Relaxed structures from a DFT study of the Si vacancy at the Si core of the basal 30° Shockley partial in SiC (P63mc)

They can include metastable forms and reference structures, such as a clean host or a free molecule. Learned potentials proposed many of the starting structures, and made any amorphous part.

The defect in the dipole's cell (C448Si447, charge +1, net moment 1 μB), relaxed in r2SCAN:
895
Lattice="19.1785 -20.1684 -0.681 18.2296 20.1684 0.7312 0 0 12.3107" pbc="T T T"
C 20.722 -0.308 0.028
Si 11.869 0.265 0.049
Si 17.146 0.312 0.039
Si 20.823 -2.197 0.143
C 15.397 -0.33 0.092
C 17.269 -17.956 0.181
Si 20.836 -17.331 0.188
C 20.887 -15.441 0.244
C 20.9 -5.349 0.247
Si 19.107 -4.727 0.233
C 19.058 -2.831 0.165
C 24.455 -2.777 0.199
Si 15.492 -2.218 0.197
Si 26.259 -2.116 0.23
C 15.553 -15.434 0.278
Si 19.115 -14.807 0.253
C 19.141 -12.912 0.287
C 24.502 -12.926 0.312
Si 15.587 -12.286 0.321
Si 20.926 -12.288 0.289
C 15.592 -10.403 0.324
C 20.933 -10.396 0.302
Si 17.37 -9.771 0.301
Si 22.714 -9.761 0.323
C 17.362 -7.878 0.286
C 22.707 -7.858 0.319
Si 15.582 -7.26 0.3
Si 20.919 -7.242 0.286
C 15.563 -5.375 0.274
Si 13.782 -4.756 0.313
Si 24.483 -4.689 0.283
C 13.743 -2.863 0.278
Si 10.249 -2.318 0.338
C 13.806 -12.904 0.362
C 10.256 -10.395 0.428
C 26.288 -10.402 0.383
Si 12.036 -9.775 0.375
Si 28.071 -9.769 0.448
C 12.033 -7.894 0.357
Si 10.252 -7.286 0.418
Si 26.286 -7.215 0.39
C 10.249 -5.415 0.422
C 26.284 -5.299 0.359
C 28.067 -7.855 0.472
Si 8.478 -4.785 0.496
Si 29.889 -4.7 0.531
C 8.486 -2.907 0.535
C 31.667 -5.346 0.587
C 29.923 -2.793 0.586
Si 4.997 -2.221 0.647
Si 8.666 0.248 0.591
C 3.218 -2.844 0.661
Si 31.738 -2.186 0.672
C 5.072 -0.327 0.745
C 31.833 -0.288 0.816
Si 3.324 0.313 0.772
Si 35.419 0.322 0.825
Si 30.076 0.381 0.846
C 3.424 2.203 0.868
Si 7.05 2.787 0.936
Si 33.744 2.848 0.949
C 8.847 2.115 0.988
C 30.212 2.247 1.018
C 7.09 4.686 0.994
Si 5.303 5.338 0.961
Si 7.112 7.86 1.039
Si 28.498 2.926 1.149
Si 10.698 5.297 1.122
Si 32.022 5.377 1.063
C 10.69 7.212 1.123
C 28.481 4.796 1.172
Si 26.707 5.412 1.248
C 26.709 7.288 1.237
Si 12.472 7.853 1.205
Si 28.486 7.902 1.174
C 12.464 9.755 1.213
Si 24.925 10.399 1.229
C 24.928 12.279 1.224
Si 12.47 12.924 1.242
C 24.982 2.27 1.345
C 12.497 4.684 1.26
C 23.178 4.757 1.334
Si 16.076 5.351 1.331
C 16.052 7.247 1.285
C 21.383 7.267 1.314
Si 17.826 7.878 1.306
Si 23.152 7.897 1.289
C 17.817 9.767 1.292
C 23.149 9.775 1.267
Si 14.247 10.391 1.259
Si 19.595 10.401 1.293
C 14.251 12.293 1.277
C 19.602 12.294 1.298
Si 17.826 12.916 1.305
Si 23.158 12.909 1.27
C 17.85 14.806 1.334
C 23.173 14.791 1.299
Si 16.079 15.439 1.33
Si 21.409 15.431 1.334
C 14.341 2.19 1.427
C 19.706 2.217 1.439
Si 12.524 2.786 1.356
Si 17.916 2.839 1.435
Si 23.205 2.876 1.39
C 17.865 4.727 1.364
Si 21.398 5.378 1.35
C 16.128 17.335 1.388
Si 17.92 17.964 1.408
Si 19.808 0.323 1.548
Si 25.071 0.396 1.492
C 17.998 19.86 1.487
C 18.062 -0.321 1.583
C 23.351 -0.291 1.569
Si 14.453 0.299 1.605
C 19.93 -17.958 1.712
Si 18.169 -17.326 1.729
C 16.396 -2.846 1.736
C 21.738 -2.818 1.705
Si 18.152 -2.209 1.692
Si 23.508 -2.179 1.705
C 12.664 -0.352 1.697
C 18.216 -15.438 1.786
Si 16.45 -14.802 1.816
Si 21.793 -14.814 1.792
C 21.819 -12.915 1.825
Si 18.253 -12.288 1.831
Si 23.607 -12.293 1.848
C 18.26 -10.4 1.838
Si 20.039 -9.766 1.837
C 14.694 -7.881 1.847
C 20.031 -7.87 1.826
Si 18.248 -7.252 1.818
C 18.227 -5.363 1.783
C 23.585 -5.328 1.821
Si 16.442 -4.739 1.795
Si 21.784 -4.716 1.78
C 27.196 -2.733 1.838
Si 12.828 -2.234 1.809
C 16.472 -12.911 1.851
Si 12.925 -12.275 1.911
C 12.927 -10.4 1.906
C 23.61 -10.395 1.868
Si 14.702 -9.771 1.866
Si 25.394 -9.761 1.912
C 25.388 -7.847 1.919
Si 12.913 -7.266 1.884
Si 23.599 -7.229 1.861
C 12.894 -5.38 1.868
Si 11.113 -4.758 1.944
Si 27.186 -4.668 1.908
Si 9.364 -9.775 1.975
C 9.362 -7.901 1.962
Si 7.589 -7.276 2.022
Si 28.965 -7.227 2.028
C 7.597 -5.402 2.045
C 28.972 -5.316 2.042
C 11.067 -2.833 1.951
Si 5.838 -4.75 2.103
Si 32.578 -4.72 2.147
Si 7.665 -2.259 2.116
Si 29.019 -2.173 2.116
C 5.875 -2.856 2.161
C 32.623 -2.82 2.208
Si 2.347 -2.208 2.21
C 7.826 -0.367 2.194
Si 34.426 -2.2 2.251
C 2.417 -0.313 2.288
C 34.505 -0.304 2.347
Si 0.666 0.32 2.307
Si 6.025 0.287 2.274
C 29.151 -0.27 2.362
Si 32.747 0.335 2.371
C 6.125 2.175 2.442
Si 4.344 2.82 2.425
C 32.845 2.222 2.483
C 4.394 4.714 2.484
Si 9.78 2.727 2.619
Si 31.103 2.87 2.553
C 9.791 4.646 2.625
C 31.127 4.752 2.609
Si 8.001 5.309 2.557
C 8.008 7.222 2.583
Si 27.591 0.538 2.697
C 27.587 2.332 2.71
Si 29.373 5.414 2.694
C 29.375 7.288 2.702
Si 9.792 7.849 2.651
C 9.787 9.756 2.677
Si 11.569 10.392 2.743
C 25.823 4.793 2.812
Si 13.395 5.33 2.801
C 13.375 7.232 2.76
C 24.042 7.283 2.827
Si 15.153 7.867 2.811
Si 20.491 7.888 2.85
Si 25.816 7.904 2.781
C 15.143 9.761 2.805
C 20.485 9.772 2.831
C 25.815 9.775 2.76
Si 16.924 10.396 2.828
Si 22.261 10.403 2.811
C 11.568 12.302 2.767
C 16.93 12.293 2.839
C 22.267 12.291 2.811
Si 15.151 12.917 2.826
Si 20.494 12.916 2.838
C 11.607 2.136 2.898
C 22.349 2.234 2.95
Si 25.818 2.934 2.852
C 15.191 4.714 2.871
C 20.525 4.739 2.902
Si 18.741 5.364 2.896
Si 24.046 5.403 2.856
C 18.72 7.257 2.853
C 15.174 14.81 2.854
C 20.515 14.802 2.867
Si 18.748 15.436 2.882
C 18.792 17.331 2.937
C 17.038 2.207 2.983
Si 15.238 2.824 2.955
Si 20.568 2.852 2.966
C 15.405 -0.334 3.137
C 20.697 -0.311 3.109
C 26.034 -0.263 3.078
Si 17.15 0.311 3.097
Si 22.434 0.342 3.077
C 19.052 -2.833 3.245
Si 20.814 -2.199 3.223
C 17.269 -17.955 3.257
Si 20.837 -17.332 3.264
C 20.888 -15.441 3.321
Si 19.116 -14.807 3.33
C 15.564 -5.376 3.348
C 20.897 -5.352 3.325
Si 19.104 -4.729 3.312
C 13.744 -2.867 3.335
C 24.443 -2.79 3.279
Si 15.492 -2.222 3.262
Si 26.226 -2.157 3.314
Si 11.793 0.255 3.298
C 15.553 -15.432 3.354
C 13.807 -12.902 3.439
C 19.141 -12.912 3.364
C 24.499 -12.922 3.389
Si 15.587 -12.285 3.397
Si 20.927 -12.288 3.366
C 15.593 -10.403 3.398
C 20.932 -10.396 3.379
Si 17.37 -9.77 3.378
Si 22.714 -9.763 3.4
C 12.033 -7.893 3.434
C 17.363 -7.878 3.361
C 22.707 -7.86 3.396
Si 15.583 -7.26 3.377
Si 20.918 -7.244 3.363
C 26.28 -5.302 3.439
Si 13.783 -4.758 3.386
Si 24.475 -4.697 3.363
C 10.257 -10.392 3.505
C 26.288 -10.402 3.461
Si 12.037 -9.774 3.451
Si 28.071 -9.77 3.526
C 28.067 -7.855 3.55
Si 10.253 -7.287 3.486
Si 26.284 -7.217 3.469
C 10.248 -5.417 3.493
Si 8.476 -4.791 3.584
Si 29.889 -4.697 3.612
C 8.474 -2.918 3.645
Si 10.229 -2.317 3.598
C 31.667 -5.344 3.664
C 3.219 -2.844 3.732
C 29.921 -2.787 3.667
Si 4.999 -2.221 3.716
Si 31.739 -2.19 3.751
C 5.082 -0.327 3.789
Si 3.329 0.312 3.828
Si 8.594 0.262 3.841
C 31.828 -0.29 3.893
Si 35.418 0.324 3.897
C 3.427 2.203 3.943
Si 30.09 0.374 3.977
Si 7.036 2.803 4.021
Si 33.744 2.85 4.025
Si 5.3 5.343 4.04
C 8.812 2.138 4.085
C 30.196 2.25 4.091
C 7.082 4.696 4.073
Si 32.023 5.38 4.14
Si 7.111 7.86 4.116
C 10.219 -0.507 4.16
Si 28.475 2.941 4.244
C 28.479 4.8 4.242
Si 10.7 5.297 4.196
C 10.69 7.212 4.199
C 12.503 4.689 4.331
Si 26.706 5.422 4.33
C 26.708 7.295 4.315
Si 12.472 7.852 4.282
Si 28.486 7.907 4.251
C 12.464 9.755 4.291
C 23.149 9.777 4.345
Si 14.247 10.391 4.337
Si 24.926 10.401 4.306
C 24.929 12.281 4.3
Si 12.47 12.924 4.32
Si 23.158 12.91 4.345
C 24.984 2.262 4.414
Si 12.537 2.796 4.428
C 17.863 4.726 4.443
C 23.178 4.757 4.411
Si 16.074 5.349 4.409
Si 21.398 5.378 4.428
C 16.051 7.246 4.363
C 21.382 7.267 4.391
Si 17.826 7.878 4.384
Si 23.151 7.9 4.367
C 17.817 9.767 4.37
Si 19.595 10.401 4.371
C 14.251 12.294 4.355
C 19.602 12.294 4.376
Si 17.826 12.916 4.383
C 17.85 14.806 4.411
C 23.173 14.792 4.372
Si 16.079 15.439 4.407
Si 21.409 15.432 4.409
C 14.358 2.191 4.499
C 19.702 2.216 4.52
Si 17.912 2.837 4.514
Si 23.208 2.874 4.467
C 16.128 17.336 4.463
Si 17.92 17.964 4.485
C 23.345 -0.291 4.618
Si 19.793 0.321 4.631
Si 25.07 0.375 4.564
C 17.997 19.86 4.562
C 18.042 -0.32 4.665
Si 14.538 0.298 4.668
C 19.933 -17.959 4.788
Si 18.17 -17.327 4.805
C 16.384 -2.842 4.815
C 21.731 -2.821 4.781
Si 18.143 -2.209 4.771
Si 23.497 -2.179 4.781
C 12.849 -0.367 4.754
C 18.216 -15.438 4.863
Si 16.45 -14.802 4.894
Si 21.79 -14.81 4.871
C 16.471 -12.91 4.928
C 21.817 -12.912 4.903
Si 18.253 -12.287 4.909
Si 23.606 -12.293 4.927
C 18.26 -10.4 4.916
C 23.61 -10.395 4.946
Si 14.708 -9.776 4.944
Si 20.039 -9.767 4.915
C 14.706 -7.893 4.925
C 20.03 -7.87 4.904
Si 18.246 -7.252 4.896
Si 23.597 -7.233 4.939
C 12.928 -5.419 4.946
C 18.223 -5.363 4.862
C 23.581 -5.335 4.9
Si 16.436 -4.737 4.874
Si 21.781 -4.718 4.858
C 27.192 -2.737 4.911
Si 12.874 -2.261 4.884
Si 12.925 -12.272 4.988
C 12.928 -10.397 4.983
Si 25.393 -9.761 4.991
C 9.365 -7.892 5.041
C 25.388 -7.848 4.998
Si 12.93 -7.286 4.962
Si 11.154 -4.838 5.019
Si 27.186 -4.668 4.987
C 11.168 -3.009 5.021
Si 9.366 -9.771 5.054
Si 7.588 -7.278 5.102
Si 28.965 -7.227 5.106
C 7.589 -5.406 5.125
C 28.973 -5.318 5.12
Si 5.828 -4.756 5.182
Si 32.581 -4.722 5.224
C 5.842 -2.87 5.24
Si 7.601 -2.251 5.198
Si 29.017 -2.153 5.208
C 32.63 -2.823 5.282
Si 2.354 -2.208 5.287
Si 34.431 -2.201 5.326
C 7.614 -0.358 5.295
C 2.436 -0.313 5.362
C 34.515 -0.304 5.417
Si 0.675 0.319 5.382
Si 5.928 0.303 5.365
Si 32.765 0.336 5.444
C 29.145 -0.256 5.476
C 6.1 2.189 5.522
Si 4.333 2.832 5.505
C 32.845 2.223 5.554
Si 31.1 2.872 5.629
C 4.388 4.721 5.562
Si 8.002 5.31 5.634
Si 9.799 2.74 5.687
C 9.797 4.653 5.702
C 31.126 4.754 5.683
C 8.008 7.223 5.661
Si 9.793 7.848 5.729
C 27.584 2.374 5.779
Si 29.373 5.422 5.765
C 13.374 7.23 5.839
C 29.376 7.294 5.777
C 9.787 9.756 5.755
C 25.816 9.779 5.838
Si 11.569 10.392 5.82
C 11.569 12.302 5.844
C 10.244 -0.516 5.901
Si 25.829 2.936 5.919
C 25.819 4.8 5.887
Si 13.392 5.326 5.882
Si 24.046 5.406 5.933
C 18.721 7.257 5.93
C 24.041 7.286 5.904
Si 15.153 7.866 5.889
Si 20.492 7.887 5.928
Si 25.816 7.908 5.859
C 15.143 9.76 5.883
C 20.485 9.772 5.909
Si 16.924 10.395 5.906
Si 22.261 10.404 5.889
C 16.93 12.292 5.917
C 22.268 12.292 5.889
Si 15.152 12.916 5.903
Si 20.495 12.916 5.915
C 15.176 14.809 5.931
C 20.517 14.803 5.944
C 11.638 2.154 5.958
C 22.356 2.231 6.027
Si 15.235 2.823 6.036
Si 20.573 2.85 6.044
C 15.189 4.713 5.952
C 20.527 4.737 5.98
Si 18.743 5.363 5.973
Si 18.749 15.437 5.959
C 18.796 17.332 6.014
C 25.941 -0.286 6.08
Si 22.448 0.337 6.145
Si 27.58 0.555 6.145
C 17.036 2.207 6.066
C 15.398 -0.33 6.249
C 20.705 -0.312 6.185
Si 11.869 0.265 6.205
Si 17.147 0.312 6.197
C 17.27 -17.955 6.332
Si 20.835 -17.332 6.343
C 19.052 -2.833 6.321
Si 20.815 -2.2 6.301
C 15.553 -15.432 6.43
C 20.887 -15.441 6.399
Si 19.115 -14.807 6.409
C 19.141 -12.912 6.442
Si 20.926 -12.288 6.444
C 17.363 -7.878 6.441
Si 20.918 -7.244 6.442
C 15.563 -5.375 6.43
C 20.897 -5.352 6.403
Si 19.104 -4.729 6.389
Si 24.471 -4.699 6.44
C 13.743 -2.863 6.434
C 24.43 -2.801 6.353
Si 15.492 -2.219 6.353
Si 26.204 -2.144 6.371
C 13.806 -12.902 6.516
C 24.501 -12.925 6.467
Si 15.586 -12.285 6.477
C 15.593 -10.403 6.479
C 20.932 -10.396 6.457
C 26.288 -10.403 6.539
Si 12.037 -9.774 6.531
Si 17.37 -9.77 6.457
Si 22.714 -9.762 6.479
C 12.033 -7.893 6.512
C 22.706 -7.86 6.475
Si 15.583 -7.26 6.455
Si 26.284 -7.215 6.548
C 26.279 -5.301 6.517
Si 13.782 -4.756 6.469
Si 10.25 -2.318 6.493
C 10.257 -10.394 6.584
Si 28.071 -9.769 6.603
C 28.067 -7.855 6.627
Si 10.253 -7.286 6.574
C 10.249 -5.415 6.578
C 31.671 -5.348 6.741
Si 8.478 -4.785 6.651
Si 29.895 -4.7 6.688
C 8.486 -2.907 6.69
C 29.937 -2.798 6.738
Si 8.666 0.248 6.747
C 3.217 -2.844 6.816
Si 4.997 -2.221 6.803
Si 31.754 -2.192 6.826
C 5.071 -0.327 6.9
Si 3.323 0.313 6.927
C 31.878 -0.295 6.963
Si 35.423 0.323 6.972
Si 30.147 0.351 7.035
C 3.424 2.203 7.024
C 8.847 2.115 7.144
Si 7.05 2.787 7.091
Si 33.745 2.85 7.1
C 7.09 4.686 7.149
Si 5.303 5.338 7.117
C 30.203 2.246 7.163
Si 32.021 5.38 7.217
Si 7.112 7.86 7.194
Si 28.483 2.974 7.296
C 28.49 4.825 7.318
Si 10.698 5.296 7.277
C 10.69 7.212 7.278
Si 28.487 7.904 7.33
C 12.497 4.684 7.415
Si 26.709 5.424 7.404
C 16.052 7.247 7.44
C 26.708 7.297 7.391
Si 12.472 7.853 7.36
Si 23.152 7.899 7.445
C 12.464 9.755 7.369
C 17.817 9.767 7.448
C 23.149 9.777 7.424
Si 14.248 10.39 7.415
Si 19.595 10.401 7.449
Si 24.926 10.4 7.386
C 14.252 12.292 7.433
C 24.928 12.279 7.38
Si 12.472 12.923 7.397
Si 23.158 12.909 7.425
C 24.998 2.253 7.489
Si 12.524 2.786 7.512
Si 23.221 2.868 7.544
C 17.866 4.727 7.52
C 23.182 4.754 7.488
Si 16.076 5.351 7.487
Si 21.402 5.375 7.506
C 21.383 7.266 7.469
Si 17.827 7.878 7.462
C 19.602 12.293 7.454
Si 17.826 12.916 7.461
C 17.851 14.806 7.488
C 23.173 14.791 7.455
Si 16.08 15.439 7.484
Si 21.409 15.432 7.489
C 16.129 17.336 7.54
Si 25.074 0.355 7.631
C 14.341 2.19 7.583
C 19.707 2.216 7.598
Si 17.916 2.838 7.592
Si 17.921 17.964 7.561
C 18.001 19.86 7.636
C 18.065 -0.321 7.743
C 23.348 -0.297 7.708
Si 19.811 0.322 7.71
Si 18.152 -2.21 7.85
Si 14.453 0.299 7.761
C 19.929 -17.959 7.867
Si 18.168 -17.328 7.884
C 18.215 -15.439 7.941
Si 21.793 -14.814 7.948
C 18.227 -5.363 7.94
Si 21.782 -4.718 7.937
C 16.396 -2.846 7.893
C 21.732 -2.821 7.861
Si 23.501 -2.183 7.86
C 12.664 -0.352 7.853
Si 16.448 -14.803 7.972
C 16.471 -12.912 8.006
C 21.819 -12.915 7.981
Si 18.253 -12.288 7.986
Si 23.607 -12.293 8.004
C 18.26 -10.4 7.994
C 23.61 -10.395 8.024
Si 14.703 -9.771 8.021
Si 20.039 -9.766 7.994
C 14.694 -7.881 8.003
C 20.031 -7.87 7.983
Si 12.913 -7.266 8.04
Si 18.248 -7.252 7.974
Si 23.598 -7.231 8.019
C 12.894 -5.38 8.024
C 23.582 -5.333 7.981
Si 16.442 -4.739 7.951
C 27.208 -2.719 7.978
Si 12.829 -2.234 7.965
Si 12.925 -12.275 8.068
C 12.927 -10.399 8.061
Si 9.364 -9.776 8.132
Si 25.394 -9.761 8.069
C 9.362 -7.901 8.118
C 25.388 -7.847 8.076
Si 11.113 -4.758 8.1
Si 27.192 -4.657 8.06
C 11.067 -2.833 8.107
Si 7.589 -7.277 8.178
Si 28.966 -7.226 8.183
C 7.597 -5.402 8.2
C 28.975 -5.318 8.196
Si 5.837 -4.75 8.259
Si 32.582 -4.723 8.303
C 5.875 -2.856 8.316
Si 7.664 -2.259 8.271
Si 29.056 -2.163 8.28
C 7.825 -0.367 8.35
C 32.632 -2.825 8.363
Si 2.346 -2.208 8.365
Si 34.434 -2.201 8.406
C 2.416 -0.313 8.442
Si 6.024 0.287 8.43
C 34.53 -0.306 8.498
Si 0.664 0.319 8.462
Si 32.782 0.333 8.523
Si 27.647 0.544 8.514
C 29.288 -0.293 8.571
C 6.124 2.175 8.597
C 32.852 2.222 8.631
Si 4.344 2.82 8.581
C 4.394 4.714 8.639
Si 31.106 2.87 8.7
Si 8.001 5.309 8.713
C 8.008 7.222 8.738
Si 9.78 2.727 8.775
C 9.791 4.646 8.78
C 31.129 4.753 8.76
Si 29.374 5.414 8.848
Si 9.792 7.849 8.806
C 9.787 9.756 8.832
C 27.624 2.361 8.855
C 13.375 7.232 8.915
C 29.376 7.29 8.862
Si 25.817 7.902 8.938
C 25.815 9.774 8.917
Si 11.569 10.392 8.898
C 11.569 12.302 8.922
Si 25.857 2.922 8.992
C 15.191 4.714 9.026
C 25.829 4.789 8.961
Si 13.395 5.329 8.956
Si 24.054 5.398 9.009
C 18.721 7.256 9.008
C 24.043 7.281 8.981
Si 15.153 7.867 8.966
Si 20.492 7.886 9.006
C 15.143 9.76 8.96
C 20.485 9.771 8.987
Si 16.925 10.395 8.984
Si 22.261 10.403 8.967
C 16.931 12.292 8.995
C 22.267 12.29 8.967
Si 15.152 12.915 8.981
Si 20.494 12.916 8.993
C 15.177 14.809 9.009
C 20.515 14.802 9.022
Si 18.748 15.437 9.037
C 11.607 2.136 9.053
C 17.039 2.206 9.139
C 22.361 2.231 9.103
Si 15.239 2.824 9.111
Si 20.577 2.849 9.121
C 20.528 4.736 9.057
Si 18.744 5.362 9.051
C 18.791 17.331 9.092
C 26.078 -0.243 9.179
Si 22.466 0.339 9.232
C 15.407 -0.334 9.294
C 20.717 -0.309 9.271
Si 17.152 0.311 9.254
C 17.27 -17.957 9.413
Si 20.836 -17.332 9.419
C 19.056 -2.831 9.403
C 24.454 -2.784 9.427
Si 15.493 -2.222 9.418
Si 20.82 -2.198 9.381
Si 26.24 -2.117 9.447
C 15.553 -15.434 9.51
C 20.888 -15.442 9.476
Si 19.115 -14.808 9.486
C 19.141 -12.912 9.52
C 24.499 -12.923 9.545
Si 20.926 -12.288 9.521
C 20.932 -10.396 9.535
Si 17.37 -9.771 9.534
C 17.362 -7.878 9.518
Si 15.583 -7.261 9.533
Si 20.919 -7.243 9.521
C 15.564 -5.376 9.504
C 20.899 -5.35 9.483
Si 13.783 -4.758 9.541
Si 19.106 -4.727 9.469
Si 24.481 -4.688 9.515
C 13.744 -2.867 9.491
Si 11.792 0.255 9.453
C 13.806 -12.904 9.595
Si 15.586 -12.286 9.553
C 15.592 -10.404 9.554
C 26.288 -10.402 9.616
Si 12.036 -9.776 9.607
Si 22.714 -9.762 9.557
C 12.033 -7.895 9.59
C 22.707 -7.859 9.554
Si 10.252 -7.287 9.642
Si 26.286 -7.212 9.624
C 10.248 -5.417 9.648
C 26.285 -5.295 9.592
C 10.256 -10.395 9.663
Si 28.071 -9.769 9.681
C 28.067 -7.854 9.705
Si 8.476 -4.791 9.74
C 31.672 -5.35 9.82
Si 29.895 -4.704 9.767
C 8.474 -2.918 9.801
C 29.938 -2.809 9.823
Si 10.229 -2.317 9.754
C 3.218 -2.844 9.888
Si 4.998 -2.221 9.872
Si 31.754 -2.191 9.908
C 5.081 -0.326 9.944
C 31.9 -0.297 10.046
Si 3.327 0.312 9.984
Si 8.593 0.262 9.996
Si 35.421 0.322 10.058
Si 30.161 0.358 10.094
C 3.426 2.202 10.098
C 8.812 2.138 10.24
C 30.227 2.242 10.239
Si 7.036 2.803 10.176
Si 33.744 2.847 10.18
C 7.082 4.696 10.228
Si 5.3 5.343 10.195
C 10.218 -0.507 10.315
Si 32.021 5.377 10.295
Si 7.111 7.86 10.272
Si 28.495 2.896 10.371
C 28.486 4.786 10.405
Si 10.699 5.297 10.351
C 10.69 7.212 10.354
Si 12.472 7.852 10.438
Si 28.486 7.902 10.409
C 12.464 9.754 10.447
C 12.503 4.689 10.486
Si 26.713 5.406 10.482
C 16.051 7.246 10.518
C 21.384 7.265 10.547
C 26.71 7.286 10.47
Si 17.826 7.877 10.54
Si 23.153 7.896 10.522
C 17.817 9.766 10.525
C 23.15 9.775 10.501
Si 14.248 10.39 10.492
Si 19.595 10.4 10.526
Si 24.926 10.399 10.462
C 14.252 12.292 10.51
C 19.602 12.293 10.532
C 24.929 12.28 10.456
Si 12.473 12.922 10.475
Si 17.826 12.916 10.539
Si 23.158 12.909 10.501
C 23.173 14.792 10.527
C 25.004 2.266 10.558
Si 12.537 2.796 10.583
Si 23.225 2.868 10.617
C 17.864 4.726 10.598
C 23.183 4.752 10.564
Si 16.075 5.349 10.564
Si 21.403 5.375 10.583
C 17.851 14.806 10.567
Si 16.08 15.439 10.564
Si 21.409 15.432 10.564
C 16.128 17.335 10.621
Si 17.921 17.964 10.642
Si 25.187 0.395 10.707
C 14.358 2.191 10.654
C 19.706 2.216 10.674
Si 17.914 2.836 10.669
C 18 19.859 10.721
C 18.048 -0.319 10.822
C 23.412 -0.281 10.783
Si 14.537 0.298 10.823
Si 19.804 0.322 10.786
C 19.933 -17.96 10.945
C 21.747 -2.813 10.937
Si 18.146 -2.208 10.927
Si 23.522 -2.168 10.933
C 12.848 -0.367 10.909
Si 18.169 -17.329 10.962
C 18.216 -15.439 11.019
Si 16.449 -14.803 11.05
Si 21.79 -14.81 11.026
C 18.224 -5.362 11.018
Si 16.437 -4.737 11.029
Si 21.788 -4.712 11.013
C 16.386 -2.842 10.971
Si 12.874 -2.261 11.039
C 16.471 -12.911 11.084
C 21.817 -12.912 11.059
Si 12.923 -12.277 11.145
Si 18.253 -12.288 11.064
Si 23.606 -12.293 11.082
C 12.927 -10.4 11.139
C 18.259 -10.4 11.072
C 23.61 -10.395 11.102
Si 14.707 -9.777 11.099
Si 20.039 -9.766 11.071
Si 25.394 -9.76 11.146
C 14.705 -7.895 11.081
C 20.03 -7.869 11.06
Si 12.93 -7.287 11.117
Si 18.246 -7.251 11.051
Si 23.6 -7.228 11.095
C 12.928 -5.42 11.101
C 23.588 -5.327 11.056
Si 27.19 -4.657 11.139
C 27.2 -2.719 11.06
Si 9.365 -9.772 11.209
C 9.364 -7.894 11.196
C 25.389 -7.845 11.152
Si 11.154 -4.838 11.174
C 11.168 -3.009 11.176
Si 7.588 -7.278 11.257
Si 28.965 -7.227 11.261
C 7.589 -5.406 11.28
C 28.973 -5.319 11.275
Si 5.828 -4.756 11.337
Si 29.02 -2.146 11.341
Si 32.58 -4.723 11.382
C 5.842 -2.87 11.396
C 32.628 -2.824 11.445
Si 7.601 -2.251 11.353
Si 2.353 -2.208 11.443
C 7.614 -0.358 11.45
Si 34.43 -2.201 11.487
C 2.436 -0.313 11.52
Si 0.674 0.318 11.54
Si 5.928 0.303 11.521
C 29.331 -0.306 11.593
C 34.52 -0.306 11.586
Si 32.768 0.331 11.609
C 6.1 2.189 11.677
C 32.85 2.22 11.716
Si 4.333 2.832 11.661
C 4.388 4.721 11.717
Si 9.799 2.74 11.842
Si 31.106 2.867 11.779
C 31.128 4.75 11.841
Si 8.002 5.31 11.79
C 8.008 7.223 11.816
C 27.606 2.439 11.944
C 9.797 4.653 11.857
Si 29.371 5.406 11.922
C 29.375 7.283 11.937
Si 9.793 7.848 11.884
C 9.787 9.756 11.91
C 25.827 4.781 12.044
Si 13.392 5.326 12.037
C 13.374 7.23 11.994
Si 15.153 7.866 12.044
Si 25.818 7.901 12.014
C 15.143 9.76 12.038
C 25.816 9.775 11.994
Si 11.569 10.392 11.975
Si 22.261 10.403 12.044
C 11.569 12.302 11.999
C 22.268 12.292 12.044
C 10.244 -0.515 12.056
C 11.638 2.154 12.113
Si 25.832 2.895 12.076
C 15.189 4.713 12.107
C 20.528 4.737 12.134
Si 18.744 5.362 12.128
Si 24.049 5.395 12.087
C 18.721 7.256 12.086
C 24.044 7.279 12.059
Si 20.492 7.887 12.082
C 20.485 9.772 12.064
Si 16.924 10.395 12.061
C 16.93 12.292 12.073
Si 15.152 12.916 12.059
Si 20.495 12.916 12.071
C 15.176 14.809 12.087
C 20.517 14.803 12.1
Si 18.749 15.437 12.115
C 17.036 2.207 12.22
C 22.362 2.232 12.178
Si 15.235 2.824 12.191
Si 20.576 2.849 12.196
C 18.795 17.332 12.171
C 25.92 -0.275 12.319
Si 22.473 0.341 12.294
